Relaxed point defects in MgMoO4 (C2/m)

Each is one defect in a periodic cell, named by the atoms that it adds and removes. Nearby atoms may have rearranged, and its site needn't be the most stable one. Unless it was free, the lattice is the bulk crystal's, which may come from another functional.

One Mo vacancy (Mg16Mo15O64, charge -2), loosely relaxed in r2SCAN:
95
Lattice="-8.2762 0 -6.6548 2.0125 -9.2765 -6.7479 -2.0125 -9.2765 6.7479" pbc="T T T"
O -6.4 -10.676 -11.314
O -6.386 -7.834 -11.332
Mg -4.922 -9.206 -10.859
Mo -7.153 -6.971 -9.915
O -6.063 -12.665 -9.367
O -5.988 -5.904 -9.183
O -5.892 -8.735 -8.974
O -5.601 -8.704 -7.57
O -4.454 -14.099 -7.025
O 0.449 -9.381 -7.007
O -4.46 -4.584 -6.892
Mg -3.498 -12.298 -6.692
Mg -7.283 -11.088 -6.734
Mg -8.211 -7.589 -6.709
Mg -3.009 -6.102 -6.651
Mg -8.069 -16.695 -6.575
O -5.47 -11.93 -6.552
O -2.209 -10.66 -6.59
O -6.809 -9.106 -6.639
O -2.025 -7.839 -6.457
O -6.988 -3.173 -6.478
O -6.879 -6.046 -6.432
O -6.619 -15.389 -6.324
O -7.666 -12.964 -6.091
Mo -1.167 -9.338 -6.133
Mo -6.08 -4.578 -6.004
Mo -6.084 -13.723 -5.947
O -3.301 -15.405 -4.679
O -8.261 -10.607 -4.68
O -8.385 -7.843 -4.655
O -3.233 -12.494 -4.624
O -3.201 -5.969 -4.643
O -3.298 -3.177 -4.621
O -0.877 -9.453 -4.407
Mg -6.79 -9.173 -4.379
Mg -1.797 -13.975 -4.35
O -5.898 -4.572 -4.256
Mg -1.608 -4.596 -4.274
O -5.708 -13.738 -4.191
O -5.278 -7.849 -4.216
O -0.285 -12.589 -4.098
O -0.057 -5.939 -4.06
O -5.319 -10.553 -3.975
O -5.402 -1.297 -3.979
O -5.332 -17.185 -3.919
Mo 1.002 -11.636 -3.405
Mo -9.148 -11.489 -3.377
Mo -4.055 -6.938 -3.379
Mo -4.094 -16.166 -3.252
Mo -4.113 -11.615 -3.316
Mo -9.27 -7.037 -3.293
Mo -4.143 -2.296 -3.294
O -2.869 -7.987 -2.684
O -7.957 -12.495 -2.617
O -2.869 -10.641 -2.604
O -8.032 -6.044 -2.605
O -2.887 -1.313 -2.6
O -2.887 -17.196 -2.539
O -2.525 -14.289 -2.46
Mg -1.298 -9.327 -2.358
O -7.479 -9.217 -2.369
O -2.3 -4.6 -2.361
Mg -6.436 -13.863 -2.334
Mg -6.501 -4.698 -2.286
O -0.011 -7.738 -2.076
O 0.303 -10.714 -2.039
O -4.903 -6.104 -2.045
O -4.971 -3.201 -1.98
O -5.023 -15.346 -1.899
O -4.869 -12.485 -1.915
Mo -2.172 -13.933 -0.751
O -1.468 -12.395 -0.739
Mo -7.336 -9.323 -0.61
Mo -2.161 -4.576 -0.599
O -1.406 -9.129 -0.273
O -1.139 -15.221 -0.182
O -6.53 -10.808 -0.198
O -1.388 -3.079 -0.151
O -6.383 -7.979 -0.115
O -1.22 -5.952 -0.125
Mg -5.206 -6.319 0.034
Mg -0.018 -1.595 0.001
Mg -5.068 -12.183 0.095
O -3.781 -7.742 0.249
O -3.685 -13.86 0.344
O -3.826 -10.612 0.325
O -8.921 -9.26 0.344
O -3.747 -4.678 0.29
Mo -2.913 -9.174 0.699
O -2.127 -12.459 2.549
O -2.639 -9.111 2.46
O -2.219 -6.021 2.667
Mg -3.325 -9.247 4.384
O -1.744 -10.658 4.653
O -1.805 -7.846 4.781

One Mo vacancy (Mg16Mo15O64), loosely relaxed in r2SCAN:
95
Lattice="-8.2762 0 -6.6548 2.0125 -9.2765 -6.7479 -2.0125 -9.2765 6.7479" pbc="T T T"
O -6.422 -10.688 -11.365
O -6.419 -7.834 -11.343
Mg -4.977 -9.198 -10.95
O -6.613 -6.821 -10.317
O -6.048 -12.568 -9.309
O -5.466 -9.481 -9.019
Mo -5.317 -9.296 -7.296
O 0.663 -9.288 -7.023
O -4.46 -7.817 -6.954
O -4.477 -4.603 -6.983
O -4.502 -13.877 -6.947
Mg -3.136 -12.224 -6.705
O -4.467 -10.701 -6.733
O -1.832 -10.672 -6.681
Mg -8.246 -7.546 -6.717
Mg -3.127 -6.312 -6.697
O -6.925 -6.019 -6.569
Mg -8.26 -1.63 -6.646
O -6.947 -15.316 -6.525
O -6.925 -3.144 -6.479
O -6.967 -12.45 -6.429
O -6.93 -9.276 -6.384
O -1.772 -7.796 -6.418
Mo -0.944 -9.297 -6.102
Mo -6.08 -4.596 -6.059
Mo -6.101 -13.895 -6.026
O -3.32 -6.019 -4.668
O -3.404 -3.157 -4.694
O -3.285 -15.305 -4.646
O -3.285 -12.445 -4.64
O -8.461 -7.85 -4.642
O -8.471 -10.823 -4.538
O -0.786 -9.517 -4.382
O -5.898 -13.956 -4.273
Mg -1.755 -13.895 -4.292
Mg -6.96 -9.255 -4.255
O -5.919 -4.65 -4.31
Mg -1.973 -4.523 -4.334
O -0.215 -12.566 -4.1
O -5.389 -7.908 -4.072
O -5.395 -1.246 -4.051
O -5.355 -17.178 -4.009
O -5.396 -10.58 -3.993
Mo 1.008 -11.561 -3.377
Mo -4.111 -16.199 -3.313
Mo -9.279 -11.819 -3.282
Mo -4.098 -11.523 -3.324
Mo -4.16 -6.925 -3.338
Mo -4.182 -2.246 -3.335
O 0.3 -6.848 -3.126
O -2.882 -1.314 -2.657
O -2.885 -17.189 -2.583
O -8.06 -12.854 -2.564
O -2.877 -10.533 -2.607
O -2.917 -7.908 -2.646
O -8.043 -5.985 -2.58
Mg -1.283 -9.215 -2.452
Mg -6.519 -4.619 -2.363
O -2.381 -4.635 -2.385
O -2.354 -13.93 -2.344
Mg -6.306 -13.815 -2.324
O -7.538 -9.125 -2.317
O 0.154 -7.849 -2.073
O -4.952 -15.302 -1.977
O -4.878 -12.442 -1.974
O 0.172 -10.693 -2.034
O -4.982 -6.033 -2.003
O -5.002 -3.167 -2.022
Mo -2.195 -13.86 -0.594
Mo -7.341 -9.204 -0.572
Mo -2.175 -4.599 -0.632
O -1.353 -9.241 -0.255
O -1.362 -12.397 -0.183
O -6.498 -10.681 -0.21
O -1.317 -6.02 -0.154
O -1.319 -3.152 -0.212
O -1.339 -15.272 -0.075
O -6.459 -7.794 -0.076
Mg -0.038 -16.82 0.047
Mg -5.15 -12.168 0.039
Mg -0.006 -10.907 -0.002
Mg -5.137 -6.259 0.05
O -3.793 -7.769 0.196
O -3.799 -13.869 0.327
O -3.828 -10.657 0.254
O -8.936 -9.226 0.344
O -3.774 -4.594 0.29
Mo -2.948 -9.212 0.659
O -2.757 -9.192 2.406
O -2.234 -12.832 2.646
O -2.239 -5.982 2.668
Mo -1.005 -6.979 3.373
Mg -3.334 -9.264 4.345
O -1.791 -10.827 4.642
O -1.846 -7.846 4.725

One Mo vacancy (Mg16Mo15O64, charge +2), loosely relaxed in r2SCAN:
95
Lattice="-8.2762 0 -6.6548 2.0125 -9.2765 -6.7479 -2.0125 -9.2765 6.7479" pbc="T T T"
O -6.451 -10.586 -11.363
Mg -4.815 -9.372 -10.962
O -6.633 -7.559 -10.994
O -6.92 -6.381 -10.758
Mo -7.268 -11.508 -10.028
O -6.026 -12.505 -9.339
O -5.473 -9.363 -9.054
Mo -5.301 -9.288 -7.309
O 0.67 -9.24 -6.997
O -4.484 -4.61 -6.969
O -4.517 -13.908 -6.948
O -4.48 -7.81 -6.92
O -4.44 -10.703 -6.802
Mg -3.126 -12.255 -6.697
Mg -3.138 -6.304 -6.707
O -6.959 -6.029 -6.656
O -1.788 -10.725 -6.558
O -6.985 -12.509 -6.497
O -1.815 -7.831 -6.534
Mg -8.258 -7.583 -6.518
O -6.963 -15.393 -6.426
O -6.93 -9.253 -6.415
O -6.91 -3.131 -6.432
Mo -0.959 -9.274 -6.098
Mo -6.1 -4.621 -6.074
Mo -6.112 -13.928 -6.026
O -3.295 -6.053 -4.662
O -3.376 -3.177 -4.686
O -3.316 -15.333 -4.643
O -3.29 -12.507 -4.641
O -8.487 -10.844 -4.555
O -8.393 -7.857 -4.568
O -0.779 -9.272 -4.353
Mg -1.974 -4.528 -4.351
O -5.917 -13.899 -4.272
Mg -1.757 -13.911 -4.29
O -5.955 -4.743 -4.333
Mg -6.937 -9.298 -4.215
O -5.483 -17.137 -4.066
O -0.235 -12.504 -4.059
O -5.483 -10.702 -4.096
O -5.294 -8.02 -4.01
O -5.267 -1.256 -3.985
Mo -4.17 -11.578 -3.379
Mo -4.173 -16.238 -3.346
Mo -4.109 -6.96 -3.315
Mo -9.278 -6.94 -3.289
Mo -4.095 -2.308 -3.276
O -2.985 -17.297 -2.657
O -2.992 -10.523 -2.687
O 0.46 -6.389 -2.684
O -8.072 -12.87 -2.553
O -2.802 -7.851 -2.585
O -2.794 -1.419 -2.553
O -8.086 -5.946 -2.519
Mg -1.439 -9.349 -2.445
Mg -6.514 -4.626 -2.366
O -2.367 -4.616 -2.385
O -2.305 -14.057 -2.32
Mg -6.295 -13.792 -2.306
O -7.54 -9.213 -2.282
O 0.42 -7.573 -2.315
O -4.98 -15.323 -2.002
O -4.879 -12.453 -1.968
O 0.177 -10.584 -2.049
O -4.967 -6.052 -2.02
O -4.983 -3.22 -2.007
Mo -2.17 -13.923 -0.58
Mo -2.164 -4.659 -0.632
Mo -7.339 -9.221 -0.542
O -1.327 -9.184 -0.307
Mg -0.002 -16.865 -0.152
O -1.353 -12.436 -0.227
O -1.32 -6.128 -0.241
O -1.28 -3.247 -0.158
O -6.488 -10.672 -0.119
O -6.469 -7.793 -0.106
O -1.327 -15.338 0.018
Mg -5.137 -12.168 0.047
Mg 0 -10.929 -0.007
Mg -5.145 -6.269 0.043
Mg -0.008 -1.651 -0.001
O -3.786 -10.674 0.208
O -3.823 -7.794 0.189
O -3.787 -13.897 0.31
O -3.757 -4.636 0.293
O -8.957 -9.187 0.396
Mo -2.945 -9.216 0.628
O -2.749 -9.205 2.369
O -2.208 -12.887 2.65
O -2.192 -5.946 2.593
Mo -1.006 -11.83 3.372
Mg -3.348 -9.292 4.301
O -1.812 -10.843 4.639
O -1.89 -7.853 4.648

One Mo vacancy (Mg16Mo15O64, charge -3, atomic moments summing to 0.8 μB), loosely relaxed in r2SCAN:
95
Lattice="-8.2762 0 -6.6548 2.0125 -9.2765 -6.7479 -2.0125 -9.2765 6.7479" pbc="T T T"
O -6.421 -7.828 -11.433
O -6.394 -10.666 -11.339
Mg -4.862 -9.184 -11.038
Mo -7.166 -6.976 -9.995
O -6.072 -12.671 -9.395
O -6.059 -5.807 -9.336
O -5.475 -8.518 -9.215
O -4.693 -8.31 -8.145
O -4.435 -14.118 -7.014
O 0.415 -9.401 -6.992
Mg -6.923 -10.877 -6.868
O -4.494 -4.586 -6.924
Mg -3.366 -12.366 -6.686
Mg -3.141 -6.191 -6.73
Mg -8.068 -16.621 -6.604
O -5.269 -11.893 -6.619
O -2.168 -10.699 -6.557
Mg -8.073 -7.747 -6.642
O -2.055 -7.855 -6.47
O -6.992 -3.14 -6.471
O -6.911 -6.016 -6.414
O -6.689 -15.252 -6.338
O -7.561 -12.711 -6.235
O -6.86 -9.146 -6.22
Mo -1.183 -9.335 -6.11
Mo -6.062 -13.608 -5.998
Mo -6.096 -4.555 -6.001
O -3.266 -15.393 -4.689
O -3.348 -6.037 -4.708
O -3.215 -12.497 -4.599
O -8.497 -7.807 -4.551
O -3.303 -3.226 -4.613
O -8.588 -10.591 -4.452
O -0.878 -9.429 -4.381
Mg -1.8 -13.953 -4.332
Mg -6.891 -9.247 -4.331
Mg -1.706 -4.7 -4.301
O -5.917 -4.528 -4.251
O -5.743 -13.627 -4.229
O -5.249 -17.197 -4.062
O -0.332 -12.511 -4.088
O -0.207 -6.086 -4.083
O -5.259 -8.003 -3.971
O -5.418 -1.332 -4.035
O -5.41 -10.66 -3.924
Mo 1.009 -11.618 -3.428
Mo -4.085 -16.173 -3.286
Mo -4.122 -11.624 -3.3
Mo -4.047 -6.966 -3.319
Mo -4.162 -2.31 -3.318
Mo -9.288 -11.6 -3.23
O -2.916 -10.567 -2.624
O -2.745 -7.887 -2.636
O -2.924 -1.306 -2.632
O -2.912 -17.186 -2.501
O -2.536 -14.314 -2.463
O -7.954 -12.454 -2.486
O -8.02 -6.025 -2.532
Mg -6.463 -13.826 -2.366
O -2.336 -4.724 -2.365
Mg -1.283 -9.304 -2.327
O -7.489 -9.246 -2.327
Mg -6.489 -4.694 -2.273
O 0.402 -10.64 -2.063
O 0.188 -7.85 -2.066
O -5.072 -15.334 -1.993
O -4.904 -6.075 -2.023
O -4.956 -3.213 -1.986
O -4.819 -12.52 -1.887
Mo -2.246 -13.951 -0.745
O -1.582 -12.403 -0.713
Mo -7.321 -9.336 -0.589
Mo -2.149 -4.684 -0.607
O -1.438 -9.112 -0.27
O -6.478 -10.798 -0.153
O -1.355 -3.194 -0.165
O -1.164 -15.183 -0.139
O -6.431 -7.944 -0.115
O -1.23 -6.072 -0.14
Mg -5.21 -6.334 0.035
Mg -0.072 -1.611 0.001
Mg -5.06 -12.221 0.108
O -3.847 -7.803 0.162
O -3.77 -13.94 0.336
O -8.928 -9.264 0.328
O -3.738 -4.699 0.299
O -3.794 -10.671 0.362
Mo -2.94 -9.185 0.702
O -2.778 -9.018 2.464
O -2.211 -12.642 2.668
O -2.22 -5.902 2.713
Mo -1.031 -6.957 3.426
Mg -3.364 -9.23 4.395
O -1.906 -10.68 4.725
O -1.856 -7.821 4.812

One Mo vacancy (Mg16Mo15O64, charge +1, atomic moments summing to 0.9 μB), loosely relaxed in r2SCAN:
95
Lattice="-8.2762 0 -6.6548 2.0125 -9.2765 -6.7479 -2.0125 -9.2765 6.7479" pbc="T T T"
O -6.381 -10.655 -11.324
O -6.41 -7.874 -11.286
Mg -4.862 -9.251 -11.196
Mo -7.251 -11.618 -10.062
O -6.037 -12.622 -9.341
O -6.046 -5.916 -9.285
O -4.633 -9.859 -7.4
O -5.791 -8.74 -7.13
O -4.503 -13.97 -6.956
O 0.511 -9.237 -7.013
O -4.92 -10.952 -6.861
O -4.48 -4.595 -6.946
Mg -3.148 -12.369 -6.696
Mg -8.146 -10.946 -6.708
Mg -8.263 -7.561 -6.686
Mg -3.013 -6.088 -6.676
O -2.11 -7.871 -6.553
O -6.921 -15.496 -6.469
O -2.012 -10.714 -6.542
O -6.884 -6.094 -6.455
O -6.998 -3.205 -6.501
O -7.007 -12.628 -6.446
O -6.776 -9.266 -6.386
Mo -1.134 -9.266 -6.155
Mo -6.102 -14.037 -6.02
Mo -6.095 -4.609 -6.035
O -3.335 -12.519 -4.671
O -8.355 -10.639 -4.666
O -3.261 -5.972 -4.667
O -3.318 -3.148 -4.657
O -3.318 -15.354 -4.648
O -8.432 -7.846 -4.649
O -0.849 -9.256 -4.429
O -5.893 -14.04 -4.275
Mg -1.776 -13.931 -4.317
Mg -6.822 -9.222 -4.277
O -5.891 -4.582 -4.292
Mg -1.744 -4.536 -4.301
O -0.266 -12.535 -4.119
O -5.313 -7.862 -4.138
O -0.235 -5.928 -4.121
O -5.428 -17.204 -3.99
O -5.277 -10.541 -4.001
O -5.428 -1.31 -4
Mo -4.085 -6.917 -3.36
Mo 1.005 -6.889 -3.377
Mo -4.169 -16.211 -3.308
Mo -4.077 -11.584 -3.315
Mo -9.228 -11.514 -3.335
Mo -9.268 -6.972 -3.302
Mo -4.17 -2.3 -3.312
O -2.866 -7.933 -2.658
O -2.935 -17.203 -2.602
O -8.003 -12.505 -2.609
O -2.787 -10.661 -2.608
O -8.022 -6.018 -2.56
O -2.94 -1.317 -2.588
O -2.374 -13.917 -2.379
Mg -1.308 -9.266 -2.427
O -7.487 -9.22 -2.365
Mg -6.489 -4.673 -2.353
O -2.363 -4.554 -2.375
Mg -6.485 -13.872 -2.347
O 0.305 -10.631 -2.089
O 0.196 -7.835 -2.08
O -4.943 -12.48 -2.009
O -4.927 -6.06 -2.015
O -4.995 -3.212 -1.983
O -4.983 -15.325 -1.948
Mo -2.133 -13.845 -0.642
Mo -7.322 -9.258 -0.62
Mo -2.167 -4.582 -0.629
O -1.282 -12.386 -0.283
O -1.301 -9.255 -0.282
O -1.306 -15.295 -0.156
O -6.508 -10.719 -0.172
O -1.256 -5.994 -0.216
O -1.383 -3.107 -0.161
O -6.43 -7.863 -0.119
Mg -0.068 -16.901 -0.026
Mg -5.134 -12.185 0.035
Mg -5.112 -6.325 0.04
Mg -0.02 -1.637 -0.034
O -3.815 -10.661 0.162
O -3.74 -7.797 0.219
O -3.728 -13.804 0.3
O -8.953 -9.262 0.275
O -3.767 -4.66 0.294
Mo -2.911 -9.26 0.634
O -2.734 -9.301 2.384
O -2.174 -12.509 2.59
O -2.204 -5.954 2.64
Mg -3.374 -9.268 4.319
O -1.815 -10.664 4.67
O -1.866 -7.854 4.672

One Mo vacancy (Mg16Mo15O64, charge -1, atomic moments summing to 0.9 μB), loosely relaxed in r2SCAN:
95
Lattice="-8.2762 0 -6.6548 2.0125 -9.2765 -6.7479 -2.0125 -9.2765 6.7479" pbc="T T T"
O -6.404 -7.817 -11.351
O -6.352 -10.617 -11.313
Mg -4.859 -9.212 -11.176
Mo -7.246 -11.613 -10.078
Mo -7.243 -6.853 -10.07
O -6.072 -12.701 -9.42
O -6.012 -5.9 -9.305
O -5.418 -9.208 -8.255
O -4.467 -14.121 -6.986
O 0.43 -9.335 -7.038
O -5.48 -9.008 -6.991
O -4.444 -4.563 -6.917
Mg -8.203 -16.759 -6.696
Mg -3.698 -12.25 -6.711
Mg -8.209 -7.575 -6.73
Mg -2.915 -6.026 -6.657
O -2.296 -10.625 -6.589
O -6.735 -15.452 -6.533
O -5.728 -12.07 -6.519
Mg -7.599 -11.324 -6.54
O -2.032 -7.812 -6.458
O -6.814 -6.1 -6.49
O -6.996 -3.207 -6.479
O -6.821 -9.225 -6.43
Mo -1.206 -9.326 -6.165
Mo -6.065 -4.603 -6.025
Mo -6.137 -13.917 -5.868
O -7.698 -13.179 -5.521
O -3.321 -12.473 -4.664
O -8.419 -7.825 -4.688
O -3.206 -5.913 -4.671
O -3.341 -3.121 -4.653
O -3.188 -15.389 -4.633
O -8.306 -10.599 -4.646
Mg -1.777 -13.895 -4.363
O -0.872 -9.414 -4.445
Mg -6.809 -9.164 -4.32
O -5.893 -4.614 -4.279
Mg -1.722 -4.463 -4.291
O -5.592 -14.233 -4.18
O -5.27 -7.822 -4.231
O -0.293 -12.491 -4.139
O -0.234 -5.887 -4.109
O -5.434 -17.149 -4.014
O -5.242 -10.468 -3.965
O -5.404 -1.261 -4.013
Mo -4.036 -6.914 -3.407
Mo -4.192 -16.131 -3.329
Mo -4.061 -11.554 -3.306
Mo -9.159 -11.522 -3.349
Mo -4.19 -2.285 -3.291
O -2.812 -7.952 -2.748
O -3.01 -17.181 -2.599
O -7.943 -12.505 -2.586
O -2.769 -10.661 -2.567
O -8.017 -6.072 -2.605
O -2.941 -1.312 -2.576
Mg -6.419 -13.885 -2.362
O -2.378 -13.891 -2.396
Mg -1.249 -9.321 -2.394
O -7.461 -9.144 -2.388
O -2.394 -4.457 -2.386
Mg -6.51 -4.724 -2.274
O 0.358 -10.692 -2.051
O 0.251 -7.847 -2.146
O -4.869 -6.093 -2.056
O -4.929 -12.453 -2.001
O -5.082 -3.159 -1.986
O -4.968 -15.326 -1.878
Mo -2.058 -13.758 -0.674
Mo -7.321 -9.26 -0.64
Mo -2.157 -4.551 -0.636
O -1.153 -12.301 -0.474
O -1.357 -9.093 -0.322
O -1.176 -5.952 -0.307
O -1.22 -15.211 -0.21
O -6.536 -10.75 -0.226
O -6.372 -7.936 -0.094
O -1.389 -3.067 -0.14
Mg -5.104 -12.142 0.043
Mg -5.147 -6.283 0.049
Mg -0.027 -1.605 -0.031
O -3.799 -10.615 0.205
O -3.763 -7.75 0.168
O -3.647 -13.713 0.307
O -8.948 -9.236 0.272
O -3.704 -4.699 0.29
Mo -2.902 -9.178 0.626
O -2.714 -9.141 2.39
O -2.148 -12.472 2.574
O -2.177 -5.922 2.63
Mo -1.006 -6.997 3.326
Mg -3.401 -9.222 4.32
O -1.753 -10.653 4.64
O -1.886 -7.837 4.688
